Relaxed point defects in Cd2Si2AsP3 (C2)

Each is one defect in a periodic cell, named by the atoms that it adds and removes. Nearby atoms may have rearranged, and its site needn't be the most stable one. Unless it was free, the lattice is the bulk crystal's, which may come from another functional.

One Si vacancy (As6Cd12P18Si11, charge -3, atomic moments summing to 0.5 μB), loosely relaxed in r2SCAN:
47
Lattice="3.2867 -8.5943 5.0841 3.2867 8.5943 5.0841 -5.435 0 10.1797" pbc="T T T"
P 1.136 -1.484 3.58
Cd -0.763 0.179 4.226
As 3.245 1.093 5.042
As 3.217 -4.877 5.335
Cd 1.391 2.974 5.579
Cd 1.471 -2.955 5.688
P -0.523 1.403 6.557
Si 3.761 -0.083 7.002
Si 3.769 5.687 7.037
P 1.955 -6.722 7.429
P 1.924 -1.249 7.605
P 1.922 4.504 7.626
Si 0.066 -5.845 8.165
Si 0.103 -0.068 8.183
Si 0.068 5.641 8.255
P 4.403 -4.366 8.489
P -1.601 -1.469 8.648
P 4.377 1.357 8.622
P -1.615 4.18 8.706
Cd 2.613 -2.916 9.486
Cd 2.471 2.858 9.522
Cd -3.407 0.109 9.66
As 0.578 -4.579 10.132
As 0.623 6.956 10.139
As 0.574 1.122 10.18
Cd -1.31 -2.875 10.827
Cd 4.685 0.043 10.867
Cd -1.406 2.768 10.951
P 2.771 -1.528 11.689
P 2.716 4.268 11.682
P -3.321 1.381 11.817
Si 1.033 -5.805 12.106
Si 1.06 -0.137 12.131
Si 1.034 5.695 12.101
P -0.812 -6.942 12.746
P -0.823 4.594 12.712
P -0.708 -1.36 12.809
Si -2.554 -0.11 13.192
Si -2.668 -5.747 13.374
Si -2.706 5.677 13.445
P 1.609 1.371 13.736
Cd -0.345 2.873 14.568
Cd -0.355 -3.047 14.767
As -2.068 6.977 15.299
Cd 1.948 0.012 15.922
P 0.049 -1.497 16.812
P 0.008 4.238 16.753

One interstitial P atom (As6Cd12P19Si12, charge +1), loosely relaxed in r2SCAN:
49
Lattice="3.2867 -8.5943 5.0841 3.2867 8.5943 5.0841 -5.435 0 10.1797" pbc="T T T"
P 1.077 -1.519 3.561
Cd -0.842 -0.036 4.434
As 3.264 -4.581 5.088
As 3.261 1.106 5.091
Cd 1.339 -2.914 5.727
Cd 1.338 2.808 5.701
P -0.618 1.349 6.591
Si 3.729 -0.13 7.016
Si 3.78 5.616 7.049
Si 3.701 -5.727 7.106
P 1.898 4.513 7.547
P 1.937 -6.981 7.64
P 1.827 -1.223 7.577
Si 0.058 -5.872 8.168
Si -0.024 -0.107 8.213
Si 0.087 5.672 8.176
P -1.548 -1.843 8.634
P -3.596 -1.15 8.61
P 4.396 1.309 8.629
P 4.29 -4.289 8.713
Cd 2.421 2.741 9.344
Cd 2.431 -2.738 9.504
Cd -3.487 1.019 9.68
As 0.606 -4.54 10.037
As 0.503 1.097 10.143
As 0.575 6.813 10.162
Cd -1.264 2.925 10.731
Cd 4.821 0.014 10.785
Cd -1.314 -3.003 10.964
P 2.767 4.039 11.515
P 2.825 -1.436 11.651
Si 1.062 -5.699 12.005
P -3.186 1.604 11.977
Si 1.094 5.428 11.998
Si 1.078 -0.073 12.114
P -0.858 -6.701 12.517
P -0.798 -1.214 12.678
P -0.788 4.408 12.688
Si -2.715 -5.757 13.293
Si -2.649 -0.117 13.334
Si -2.662 5.558 13.25
P 1.653 -4.307 13.672
P 1.681 1.309 13.79
Cd -0.288 -2.866 14.567
Cd -0.265 2.78 14.573
As -2.008 6.781 15.188
Cd 1.966 -0.09 16.014
P -0.019 -1.551 16.747
P -0.035 4.197 16.737

One interstitial P atom (As6Cd12P19Si12, charge +3), relaxed in r2SCAN:
49
Lattice="3.2867 -8.5943 5.0841 3.2867 8.5943 5.0841 -5.435 0 10.1797" pbc="T T T"
P 1.046 -1.46 3.588
P 0.952 4 3.711
Cd -0.825 0.085 4.415
As 3.267 -4.605 5.091
As 3.231 6.84 5.133
Cd 1.502 -2.769 5.707
Cd 1.421 2.753 5.903
P -0.39 -4.318 6.491
P -0.533 1.305 6.611
Si 3.745 -5.887 7.001
Si 3.86 -0.057 7.021
Si 3.744 5.654 7.079
P 1.883 -6.993 7.562
P 2.031 -1.23 7.638
P 1.91 4.523 7.684
Si 0.139 -5.731 8.133
Si 0.153 -0.107 8.22
Si 0.022 5.614 8.177
P 4.435 1.362 8.638
P -1.506 -1.529 8.72
P -1.624 4.195 8.65
Cd 2.423 -2.889 9.536
Cd -3.513 -0.109 9.526
Cd 2.492 2.822 9.488
As 0.586 1.145 10.14
As 0.543 -4.622 10.166
As 0.469 6.853 10.194
Cd 4.624 -0.02 10.781
Cd -1.342 2.812 10.785
Cd -1.284 -2.879 10.897
P 2.741 -1.496 11.682
P -3.244 1.347 11.656
P -1.18 6.909 12.029
Si 1.097 -5.829 12.117
Si 1.024 -0.101 12.054
Si 1.287 5.637 12.169
P -0.867 4.736 12.497
P -0.796 -1.201 12.749
P -0.753 -6.931 12.806
Si -2.642 -5.788 13.306
Si -2.664 -0.072 13.307
P 1.571 1.592 13.469
Si -2.873 5.435 13.58
Cd -0.294 -2.972 14.471
Cd -0.279 2.899 14.665
As -2.117 1.129 15.254
Cd 2.332 0.717 15.606
P -0.096 -1.842 16.831
P 0.036 4.283 16.779

One interstitial P atom (As6Cd12P19Si12, charge -1), loosely relaxed in r2SCAN:
49
Lattice="3.2867 -8.5943 5.0841 3.2867 8.5943 5.0841 -5.435 0 10.1797" pbc="T T T"
P 1.101 -1.564 3.56
Cd -0.831 -0.08 4.413
As 3.181 1.288 4.977
As 3.196 6.803 4.966
Cd 1.647 -2.805 5.735
Cd 1.294 2.992 5.671
P -0.552 1.442 6.505
P -0.226 -4.341 6.565
Si 3.703 -5.868 7.007
Si 3.665 0.15 6.981
Si 3.757 5.627 6.965
P 1.904 -7.043 7.595
P 1.898 -1.047 7.6
P 1.904 4.532 7.6
Si 0.103 -5.865 8.18
Si 0.127 0.148 8.214
Si 0.044 5.628 8.219
P 4.026 -4.347 8.628
P -1.445 -1.339 8.632
P -1.63 4.172 8.605
P 4.357 1.445 8.686
Cd -3.59 -0.114 9.382
Cd 2.149 -2.816 9.457
Cd 2.509 2.989 9.527
As 0.369 -4.607 10.127
As 0.619 1.287 10.216
As 0.602 6.804 10.223
Cd -1.485 -2.8 10.798
Cd 4.636 -0.077 10.779
Cd -1.546 2.645 10.8
P 2.702 -1.562 11.626
P -3.423 1.204 11.643
P -1.547 4.882 11.902
Si 1.012 -5.784 12.038
Si 1.062 -0.104 12.071
Si 1.44 5.67 12.164
P -0.817 -6.939 12.69
P -0.813 -1.196 12.688
Si -3.087 5.674 13.209
Si -2.647 -5.778 13.33
Si -2.693 -0.106 13.3
P -0.094 4.859 13.469
P 1.808 1.196 13.73
Cd -0.144 -2.805 14.584
Cd -0.08 2.624 14.565
As -2.012 -4.601 15.247
Cd 1.952 -0.12 16.006
P -0.201 -1.336 16.748
P -0.003 4.171 16.758

One interstitial P atom (As6Cd12P19Si12, charge -3), relaxed in r2SCAN:
49
Lattice="3.2867 -8.5943 5.0841 3.2867 8.5943 5.0841 -5.435 0 10.1797" pbc="T T T"
P 1.191 4.31 3.539
P 1.136 -1.549 3.62
Cd -0.78 0.019 4.273
As 3.223 1.153 5.101
As 3.192 6.947 5.125
Cd 1.389 2.982 5.677
Cd 1.419 -2.917 5.781
P -0.491 1.434 6.408
Si 3.798 5.664 7.032
Si 3.83 -5.765 7.062
Si 3.765 0.015 7.1
P 1.917 -6.837 7.581
P 1.918 -1.152 7.585
P 1.912 4.573 7.585
Si 0.003 -5.764 8.105
Si 0.071 0.019 8.062
Si 0.026 5.667 8.141
P -1.585 -1.359 8.444
P 4.325 1.427 8.761
Cd 2.413 -2.922 9.387
Cd -3.559 -0.034 9.435
Cd 2.447 2.979 9.488
As 0.641 6.951 10.046
As 0.416 -4.542 10.051
As 0.612 1.15 10.065
Cd -1.519 -2.798 10.669
Cd -1.404 2.586 10.765
Cd 4.609 0.008 10.895
P -1.411 4.964 11.346
P 2.69 -1.551 11.549
P 2.651 4.309 11.626
P -3.334 1.258 11.718
Si 1.058 -5.79 11.931
Si 1.028 -0.129 12.002
Si 0.77 5.565 12.064
P -0.8 -6.9 12.676
P -0.804 -1.256 12.676
Si -2.637 -0.127 13.344
Si -2.362 5.567 13.286
Si -2.66 -5.795 13.423
P 1.662 -4.435 13.556
P 1.73 1.26 13.624
P -0.179 4.966 14.006
Cd -0.187 2.591 14.606
Cd -0.087 -2.792 14.682
As -2.021 -4.54 15.3
Cd 1.964 -0.029 15.911
P -0.004 -1.356 16.902
P 0.017 4.157 16.889

One interstitial P atom (As6Cd12P19Si12, charge +2, atomic moments summing to 0.5 μB), loosely relaxed in r2SCAN:
49
Lattice="3.2867 -8.5943 5.0841 3.2867 8.5943 5.0841 -5.435 0 10.1797" pbc="T T T"
P 1.103 -1.527 3.573
Cd -0.818 -0.044 4.431
As 3.266 1.101 5.1
Cd 1.375 -2.919 5.73
Cd 1.368 2.817 5.71
P -0.586 1.356 6.573
Si 3.715 -0.132 7.029
Si 3.716 -5.742 7.119
Si 3.821 5.61 7.059
P 1.927 4.521 7.546
P 1.818 -1.232 7.594
P 1.943 -6.978 7.657
Si 0.069 -5.867 8.19
Si -0.007 -0.063 8.212
Si 0.098 5.659 8.178
P -3.699 -1.174 8.493
P -1.594 -1.75 8.643
P 4.387 1.302 8.642
P 4.297 -4.296 8.721
Cd 2.442 2.785 9.378
Cd 2.423 -2.757 9.516
Cd -3.608 1.04 9.699
As 0.584 -4.555 10.074
As 0.532 1.119 10.146
As 0.585 6.823 10.151
Cd 4.773 0.03 10.812
Cd -1.255 2.918 10.755
Cd -1.316 -2.969 10.936
P 2.784 4.087 11.567
P 2.823 -1.453 11.656
Si 1.088 -5.727 12.025
P -3.168 1.577 11.983
Si 1.09 5.465 12.001
Si 1.082 -0.079 12.099
P -0.85 -6.789 12.463
P -0.78 -1.222 12.678
P -0.798 4.443 12.705
Si -2.685 5.576 13.241
Si -2.707 -5.802 13.293
Si -2.621 -0.136 13.352
P 1.661 -4.326 13.688
P 1.661 1.334 13.752
Cd -0.288 -2.883 14.554
Cd -0.279 2.788 14.574
As -2.032 6.813 15.205
As -2.143 -4.622 15.262
Cd 1.91 -0.126 15.875
P -0.043 -1.553 16.734
P 0.006 4.184 16.736

One interstitial P atom (As6Cd12P19Si12, charge -2, atomic moments summing to 0.4 μB), loosely relaxed in r2SCAN:
49
Lattice="3.2867 -8.5943 5.0841 3.2867 8.5943 5.0841 -5.435 0 10.1797" pbc="T T T"
P 1.166 4.288 3.526
P 1.112 -1.543 3.588
Cd -0.766 0.058 4.303
As 3.196 1.147 5.079
As 3.151 6.962 5.083
Cd 1.378 2.976 5.684
Cd 1.399 -2.901 5.756
P -0.5 1.443 6.472
Si 3.814 -5.767 7.025
Si 3.77 5.684 6.986
Si 3.756 0.002 7.062
P 1.918 -6.838 7.585
P 1.922 -1.175 7.584
P 1.916 4.568 7.587
Si 0.022 -5.763 8.144
Si 0.088 0.004 8.103
Si 0.057 5.683 8.185
P -1.584 -1.377 8.512
P -1.607 4.19 8.557
P 4.339 1.438 8.699
Cd 2.437 -2.902 9.415
Cd -3.59 -0.038 9.417
Cd 2.462 2.975 9.487
As 0.454 -4.529 10.081
As 0.643 1.147 10.088
As 0.67 6.965 10.089
Cd -1.482 -2.804 10.703
Cd -1.423 2.519 10.735
Cd 4.595 0.055 10.872
P -1.314 4.862 11.473
P 2.714 -1.543 11.587
P 2.676 4.29 11.642
P -3.363 1.242 11.692
Si 1.058 -5.76 11.988
Si 1.046 -0.128 12.026
Si 0.88 5.617 12.091
P -0.8 -6.88 12.675
P -0.801 -1.241 12.677
Si -2.653 -0.131 13.323
Si -2.476 5.616 13.253
Si -2.66 -5.762 13.361
P 1.751 1.256 13.655
P -0.282 4.889 13.877
Cd -0.122 -2.811 14.644
Cd -0.181 2.542 14.616
As -2.06 -4.531 15.271
Cd 1.984 -0.027 15.927
P -0.006 -1.381 16.831
P 0.005 4.195 16.8

One interstitial As atom (As7Cd12P18Si12, charge +1), loosely relaxed in r2SCAN:
49
Lattice="3.2867 -8.5943 5.0841 3.2867 8.5943 5.0841 -5.435 0 10.1797" pbc="T T T"
P 1.069 -1.523 3.564
Cd -0.842 -0.039 4.432
As 3.259 -4.582 5.094
As 3.262 1.096 5.091
Cd 1.331 -2.918 5.728
Cd 1.335 2.801 5.693
P -0.617 1.341 6.59
Si 3.751 -0.132 7.013
Si 3.693 -5.725 7.116
Si 3.76 5.612 7.053
P 1.933 -6.987 7.642
P 1.859 -1.227 7.564
P 1.887 4.494 7.552
Si 0.057 -5.874 8.164
Si 0.012 -0.119 8.195
Si 0.082 5.661 8.174
P -1.425 -1.883 8.61
As -3.567 -1.085 8.591
P 4.398 1.307 8.629
P 4.277 -4.281 8.718
Cd 2.412 2.72 9.339
Cd 2.416 -2.738 9.507
Cd -3.458 1.117 9.721
As 0.591 -4.54 10.039
As 0.495 1.083 10.136
As 0.574 6.813 10.153
Cd -1.234 2.945 10.733
Cd 4.793 0.015 10.79
Cd -1.333 -3.005 10.974
P 2.765 4.022 11.502
P 2.81 -1.443 11.656
Si 1.059 -5.71 11.998
P -3.166 1.643 12.029
Si 1.11 5.43 11.989
Si 1.064 -0.083 12.11
P -0.869 -6.7 12.515
P -0.807 -1.222 12.683
P -0.776 4.417 12.696
Si -2.723 -5.754 13.296
Si -2.657 -0.123 13.334
Si -2.666 5.557 13.261
P 1.645 -4.315 13.665
P 1.67 1.314 13.772
Cd -0.292 -2.874 14.571
Cd -0.273 2.777 14.574
As -2.065 6.775 15.215
Cd 1.961 -0.076 15.973
P 0 -1.554 16.745
P -0.052 4.196 16.738

One interstitial As atom (As7Cd12P18Si12, charge +3), relaxed in r2SCAN:
49
Lattice="3.2867 -8.5943 5.0841 3.2867 8.5943 5.0841 -5.435 0 10.1797" pbc="T T T"
P 0.999 -1.286 3.278
P 1.182 4.174 3.609
Cd -0.857 0.072 4.459
As 3.247 -4.623 5.082
As 3.25 1.086 5.062
Cd 1.797 -2.125 5.399
Cd 1.427 2.834 5.795
P -0.522 1.39 6.615
Si 3.98 -5.867 7.047
Si 3.818 -0.109 7.02
Si 3.742 5.615 6.954
As 1.581 -4.392 7.084
P 1.879 -6.811 7.492
P 1.925 4.509 7.647
P 1.97 -1.223 7.727
Si 0.07 -0.079 8.228
Si 0.073 5.647 8.237
Si -0.175 -6.027 8.454
P 4.384 1.329 8.634
P -1.582 -1.517 8.657
P -1.653 4.259 8.667
Cd 2.447 2.774 9.401
Cd -3.53 -0.059 9.484
Cd 2.53 -2.941 9.622
As 0.516 -4.641 10.209
As 0.577 1.112 10.183
As 0.629 6.854 10.174
Cd -1.373 -2.9 10.789
Cd 4.681 -0.029 10.778
Cd -1.209 2.937 10.787
P -3.102 1.389 11.568
P 2.79 -1.494 11.698
P 2.573 3.915 11.753
Si 1.024 -0.166 12.101
Si 1.1 5.665 12.128
Si 1.045 -5.825 12.166
P -0.826 -1.286 12.656
P -0.724 4.488 12.728
P -0.803 -6.942 12.762
Si -2.58 -0.029 13.205
Si -2.69 -5.846 13.256
Si -2.596 5.608 13.302
P 1.517 1.126 13.889
Cd -0.246 -2.81 14.585
Cd -0.307 2.826 14.618
As -2.152 6.857 15.221
Cd 2.006 -0.13 16.07
P 0.037 -1.566 16.773
P 0.023 4.222 16.755

One interstitial As atom (As7Cd12P18Si12, charge -1), loosely relaxed in r2SCAN:
49
Lattice="3.2867 -8.5943 5.0841 3.2867 8.5943 5.0841 -5.435 0 10.1797" pbc="T T T"
P 1.118 -1.562 3.563
Cd -0.807 -0.06 4.397
As 3.2 1.298 4.965
As 3.203 6.824 4.958
Cd 1.663 -2.812 5.729
Cd 1.314 3.006 5.656
P -0.528 1.457 6.493
P -0.218 -4.329 6.563
Si 3.711 -5.856 7
Si 3.693 0.165 6.97
Si 3.768 5.644 6.96
P 1.909 -7.029 7.586
P 1.928 -1.043 7.575
P 1.915 4.544 7.586
Si 0.112 -5.851 8.177
Si 0.169 0.16 8.19
Si 0.06 5.636 8.227
P 4.027 -4.334 8.619
P -1.404 -1.31 8.629
P -1.613 4.167 8.608
P 4.375 1.456 8.681
Cd -3.575 -0.116 9.345
Cd 2.158 -2.794 9.452
Cd 2.543 3.021 9.512
As 0.385 -4.593 10.121
As 0.678 1.283 10.189
As 0.631 6.831 10.221
Cd -1.538 2.509 10.748
Cd -1.473 -2.797 10.79
Cd 4.639 -0.066 10.777
P 2.713 -1.561 11.631
P -3.459 1.174 11.634
As -1.512 4.839 11.806
Si 1.033 -5.772 12.028
Si 1.08 -0.098 12.061
Si 1.469 5.699 12.172
P -0.799 -6.928 12.672
P -0.804 -1.18 12.67
Si -2.628 -5.771 13.321
Si -2.688 -0.1 13.295
P -0.037 4.918 13.521
P 1.809 1.215 13.716
Cd -0.142 -2.793 14.547
Cd -0.074 2.65 14.541
As -1.991 -4.596 15.236
Cd 1.969 -0.102 15.981
P -0.18 -1.325 16.727
P 0.002 4.18 16.757
Si 0.196 -2.901 18.294

One interstitial As atom (As7Cd12P18Si12, charge -3), loosely relaxed in r2SCAN:
49
Lattice="3.2867 -8.5943 5.0841 3.2867 8.5943 5.0841 -5.435 0 10.1797" pbc="T T T"
P 1.134 -1.565 3.645
P 1.171 4.309 3.551
Cd -0.776 0.012 4.281
As 3.227 1.169 5.094
As 3.179 6.957 5.137
Cd 1.386 2.989 5.686
Cd 1.452 -2.927 5.793
P -0.476 1.43 6.408
Si 3.8 5.668 7.043
Si 3.823 -5.765 7.069
Si 3.783 0.028 7.093
P 1.912 -6.838 7.598
P 1.954 -1.157 7.581
P 1.914 4.58 7.589
Si 0.005 -5.763 8.121
Si 0.12 0.023 8.053
Si 0.028 5.668 8.151
P -1.53 -1.345 8.45
P 4.329 1.438 8.757
Cd 2.401 -2.919 9.408
Cd -3.565 -0.067 9.38
Cd 2.451 2.998 9.49
As 0.407 -4.537 10.06
As 0.635 1.155 10.06
As 0.636 6.956 10.069
Cd -1.52 -2.795 10.68
Cd -1.487 2.414 10.741
Cd 4.599 0.03 10.896
As -1.434 4.853 11.304
P 2.696 -1.542 11.564
P 2.688 4.308 11.631
P -3.433 1.179 11.724
Si 1.078 -5.784 11.927
Si 1.033 -0.12 12.008
Si 0.854 5.592 12.08
P -0.79 -6.89 12.669
P -0.81 -1.241 12.666
Si -2.408 5.599 13.307
Si -2.656 -5.787 13.415
Si -2.652 -0.135 13.357
P 1.666 -4.431 13.555
P 1.708 1.283 13.633
P -0.17 5.035 13.993
Cd -0.118 -2.784 14.649
Cd -0.215 2.648 14.56
As -2.011 -4.548 15.296
Cd 1.962 -0.012 15.907
P 0.003 -1.349 16.89
P 0.014 4.164 16.883

One interstitial As atom (As7Cd12P18Si12, charge +2, atomic moments summing to 0.5 μB), loosely relaxed in r2SCAN:
49
Lattice="3.2867 -8.5943 5.0841 3.2867 8.5943 5.0841 -5.435 0 10.1797" pbc="T T T"
P 1.097 -1.533 3.575
Cd -0.815 -0.049 4.432
As 3.267 1.094 5.1
Cd 1.38 -2.922 5.729
Cd 1.368 2.813 5.71
P -0.581 1.349 6.572
Si 3.736 -0.134 7.025
Si 3.708 -5.749 7.129
Si 3.8 5.605 7.062
P 1.848 -1.235 7.585
P 1.915 4.504 7.558
P 1.938 -6.991 7.657
Si 0.075 -5.867 8.186
Si 0.023 -0.075 8.199
Si 0.093 5.651 8.182
As -3.712 -1.102 8.441
P -1.506 -1.767 8.629
P 4.391 1.299 8.642
P 4.281 -4.3 8.725
Cd 2.436 2.766 9.376
Cd 2.411 -2.757 9.519
Cd -3.594 1.143 9.72
As 0.578 -4.556 10.074
As 0.528 1.107 10.141
As 0.589 6.818 10.152
Cd 4.745 0.023 10.816
Cd -1.228 2.93 10.765
Cd -1.327 -2.97 10.939
P 2.793 4.072 11.553
P 2.806 -1.462 11.664
Si 1.093 -5.732 12.019
P -3.153 1.597 12.017
Si 1.118 5.463 12.003
Si 1.069 -0.089 12.095
P -0.857 -6.778 12.451
P -0.786 -1.232 12.685
P -0.785 4.457 12.719
Si -2.716 -5.797 13.291
Si -2.696 5.566 13.262
Si -2.626 -0.145 13.353
P 1.658 -4.335 13.69
P 1.648 1.347 13.728
Cd -0.286 -2.888 14.564
Cd -0.288 2.791 14.579
As -2.098 6.8 15.236
As -2.14 -4.63 15.266
Cd 1.903 -0.109 15.821
P -0.021 -1.556 16.74
P -0.007 4.188 16.737

One interstitial As atom (As7Cd12P18Si12, charge -2, atomic moments summing to 0.4 μB), loosely relaxed in r2SCAN:
49
Lattice="3.2867 -8.5943 5.0841 3.2867 8.5943 5.0841 -5.435 0 10.1797" pbc="T T T"
P 1.146 4.291 3.531
P 1.11 -1.564 3.613
Cd -0.762 0.048 4.321
As 3.204 1.166 5.072
As 3.135 6.962 5.083
Cd 1.377 2.987 5.687
Cd 1.439 -2.903 5.77
P -0.482 1.446 6.475
Si 3.799 -5.77 7.035
Si 3.768 5.687 6.994
Si 3.779 0.02 7.057
P 1.909 -6.845 7.608
P 1.962 -1.171 7.584
P 1.912 4.576 7.591
Si 0.141 0.015 8.096
Si 0.023 -5.763 8.165
Si 0.053 5.685 8.2
P -1.521 -1.356 8.521
P -1.608 4.194 8.575
P 4.345 1.444 8.705
Cd 2.426 -2.896 9.438
Cd -3.592 -0.077 9.373
Cd 2.472 2.996 9.49
As 0.447 -4.528 10.098
As 0.672 1.154 10.083
As 0.656 6.97 10.115
Cd -1.492 -2.806 10.705
Cd -1.505 2.322 10.715
Cd 4.592 0.066 10.88
As -1.343 4.74 11.374
P 2.718 -1.531 11.606
P 2.728 4.289 11.647
P -3.471 1.16 11.704
Si 1.077 -5.756 11.999
Si 1.048 -0.116 12.033
Si 0.977 5.647 12.101
P -0.788 -6.877 12.677
P -0.813 -1.224 12.662
Si -2.512 5.631 13.245
Si -2.67 -0.138 13.34
Si -2.654 -5.762 13.359
P 1.718 1.286 13.664
P -0.268 4.983 13.833
Cd -0.158 -2.798 14.607
Cd -0.213 2.623 14.573
As -2.05 -4.543 15.269
Cd 1.978 -0.003 15.92
P 0.001 -1.376 16.812
P 0.001 4.195 16.804

One interstitial Cd atom (As6Cd13P18Si12, charge +2), loosely relaxed in r2SCAN:
49
Lattice="3.2867 -8.5943 5.0841 3.2867 8.5943 5.0841 -5.435 0 10.1797" pbc="T T T"
P 1.079 -1.458 3.509
P 1.17 4.166 3.594
Cd -0.855 -0.01 4.414
As 3.272 6.893 5.099
Cd 1.05 -2.867 5.538
Cd 1.363 2.8 5.864
P -0.584 1.332 6.587
Cd 3.43 -2.927 6.867
Si 3.849 -5.941 7.034
Si 3.777 5.647 7.005
Si 3.782 0.056 7.069
P 1.943 -6.954 7.631
P 1.935 4.528 7.622
P 1.917 -1.096 7.698
Si 0.106 -5.808 8.225
Si -0.022 -0.069 8.248
Si 0.092 5.645 8.227
P -1.652 -1.523 8.682
P 4.371 1.452 8.696
P -1.56 4.188 8.657
Cd -3.561 -0.01 9.489
Cd 2.392 2.874 9.504
Cd 2.4 -2.836 9.682
As 0.55 -4.588 10.176
As 0.552 1.132 10.175
As 0.571 6.85 10.178
Cd -1.307 -2.843 10.849
Cd 4.687 0.033 10.816
Cd -1.325 2.847 10.843
P 2.802 -1.446 11.738
P -3.184 1.287 11.674
P 2.707 4.195 11.687
Si 1.045 -5.811 12.112
Si 1.069 -0.069 12.123
Si 1.045 5.647 12.128
P -0.809 -6.95 12.704
P -0.75 -1.229 12.741
P -0.783 4.502 12.705
Si -2.666 -5.803 13.22
Si -2.593 -0.106 13.331
Si -2.557 5.659 13.361
P 1.663 1.408 13.72
Cd -0.12 -2.872 14.547
Cd -0.25 2.874 14.592
As -2.017 -4.721 15.207
As -2.152 1.174 15.252
Cd 2.063 0.06 15.832
P 0.05 4.266 16.73
P 0.091 -1.414 16.822

One interstitial Si atom (As6Cd12P18Si13, charge +4), relaxed in r2SCAN:
49
Lattice="3.2867 -8.5943 5.0841 3.2867 8.5943 5.0841 -5.435 0 10.1797" pbc="T T T"
P 1.275 4.193 3.525
P 1.047 -1.579 3.554
Cd -0.836 -0.067 4.424
As 3.01 1.112 5.032
Cd 1.374 -2.878 5.753
Cd 1.125 2.919 5.907
P -0.634 1.281 6.595
Si 3.659 -5.789 6.958
Si 3.747 5.641 6.97
Si 3.818 0.015 7.078
P 1.935 -6.979 7.642
P 1.971 -1.181 7.556
P 1.901 4.553 7.611
Si 0.098 -5.82 8.191
Si 0.076 -0.122 8.209
Si 0.069 5.694 8.209
P -1.565 -1.595 8.682
P 4.372 1.445 8.677
Cd -3.447 -0.031 9.35
Cd 2.423 2.886 9.46
Cd 2.315 -2.704 9.59
As 0.629 -4.608 10.119
As 0.59 1.107 10.136
As 0.528 6.818 10.22
Cd -1.216 2.889 10.51
Cd 4.683 0.045 10.791
Cd -1.263 -2.921 10.85
P 2.785 4.173 11.634
P 2.795 -1.408 11.705
P -3.195 1.444 11.8
Si 1.046 -5.801 12.089
Si 1.034 -0.071 12.108
Si 1.147 5.582 12.109
P -0.93 4.54 12.588
P -0.794 -6.893 12.728
P -0.784 -1.243 12.702
Si -2.644 -5.78 13.327
Si -2.682 -0.251 13.277
Si -2.645 5.886 13.266
Si -2.368 2.842 13.407
P 1.619 -4.271 13.627
P 1.691 1.351 13.732
Cd -0.25 -2.831 14.615
Cd -0.009 2.826 14.765
As -2.144 -4.528 15.244
As -2.1 6.977 15.265
Cd 2.049 0.058 15.924
P 0.05 -1.358 16.687
P 0.047 4.26 16.78

One interstitial Si atom (As6Cd12P18Si13, charge +3, atomic moments summing to 0.5 μB), relaxed in r2SCAN:
49
Lattice="3.2867 -8.5943 5.0841 3.2867 8.5943 5.0841 -5.435 0 10.1797" pbc="T T T"
P 1.17 4.24 3.506
P 1.06 -1.541 3.567
Cd -0.823 -0.018 4.411
As 3.198 1.131 5.044
Cd 1.365 -2.868 5.746
Cd 1.249 2.862 5.862
P -0.586 1.306 6.597
Si 3.64 -5.785 6.939
Si 3.763 5.651 6.994
Si 3.789 -0.046 7.093
P 1.906 -6.96 7.625
P 1.951 -1.224 7.6
P 1.912 4.543 7.599
Si 0.073 -5.805 8.192
Si 0.081 -0.117 8.218
Si 0.078 5.686 8.205
P -1.582 -1.563 8.669
P 4.365 1.419 8.666
Cd -3.485 -0.032 9.377
Cd 2.435 2.89 9.467
Cd 2.352 -2.787 9.579
As 0.597 -4.616 10.14
As 0.589 1.122 10.142
As 0.562 6.866 10.171
Cd -1.224 2.901 10.593
Cd -1.275 -2.898 10.834
Cd 4.658 0.035 10.796
P 2.761 4.202 11.637
P 2.779 -1.442 11.687
P -3.256 1.408 11.745
Si 1.059 -5.809 12.1
Si 1.043 -0.073 12.103
Si 1.121 5.639 12.078
P -0.79 -6.909 12.718
P -0.784 -1.237 12.695
P -0.863 4.534 12.685
Si -2.648 -5.795 13.31
Si -2.66 -0.209 13.303
Si -2.623 5.847 13.28
Si -2.459 2.854 13.365
P 1.634 -4.288 13.66
P 1.69 1.355 13.726
Cd -0.247 -2.83 14.61
Cd -0.035 2.836 14.743
As -2.159 -4.53 15.218
As -2.124 6.964 15.279
Cd 2.031 0.042 15.912
P 0.056 -1.39 16.71
P 0.056 4.264 16.781

P in place of one Cd atom (As6Cd11P19Si12, charge +3), relaxed in r2SCAN:
48
Lattice="3.2867 -8.5943 5.0841 3.2867 8.5943 5.0841 -5.435 0 10.1797" pbc="T T T"
P 1.137 4.26 3.588
P 0.929 -1.361 3.701
P -0.846 -0.018 4.419
As 3.231 -4.66 5.173
Cd 1.451 2.884 5.706
Cd 1.403 -2.882 5.794
P -0.506 1.271 6.387
Si 3.835 -0.076 7.034
Si 3.67 5.677 7.04
Si 3.848 -5.85 7.119
P 1.993 -1.23 7.608
P 1.883 4.494 7.64
P 1.969 -7.116 7.787
Si 0.065 5.678 8.126
Si 0.125 -0.15 8.16
Si 0.029 -5.881 8.279
P -1.574 4.182 8.618
P -1.583 -1.495 8.651
P 4.393 1.352 8.696
Cd 2.466 -2.885 9.486
Cd -3.505 0.004 9.515
Cd 2.44 2.81 9.496
As 0.528 -4.56 10.133
As 0.507 1.14 10.11
As 0.649 6.99 10.129
Cd -1.368 -2.85 10.84
Cd 4.664 -0.055 10.823
Cd -1.319 2.878 10.829
P 2.695 -1.479 11.63
P -3.214 1.364 11.694
P 2.822 4.15 11.656
P -3.29 -4.272 11.796
Si 1.019 -5.808 12.028
Si 0.965 -0.095 12.089
Si 1.195 5.639 12.139
P -0.732 4.593 12.626
P -0.785 -6.932 12.736
P -0.877 -1.258 12.759
Si -2.597 5.68 13.302
Si -2.658 -5.812 13.353
Si -2.647 0.012 13.384
P 1.582 1.359 13.724
Cd -0.272 -2.944 14.623
Cd -0.227 2.996 14.599
As -2.071 1.21 15.304
As -2.124 6.897 15.262
Cd 1.922 0.083 15.915
P 0.089 -1.503 16.741
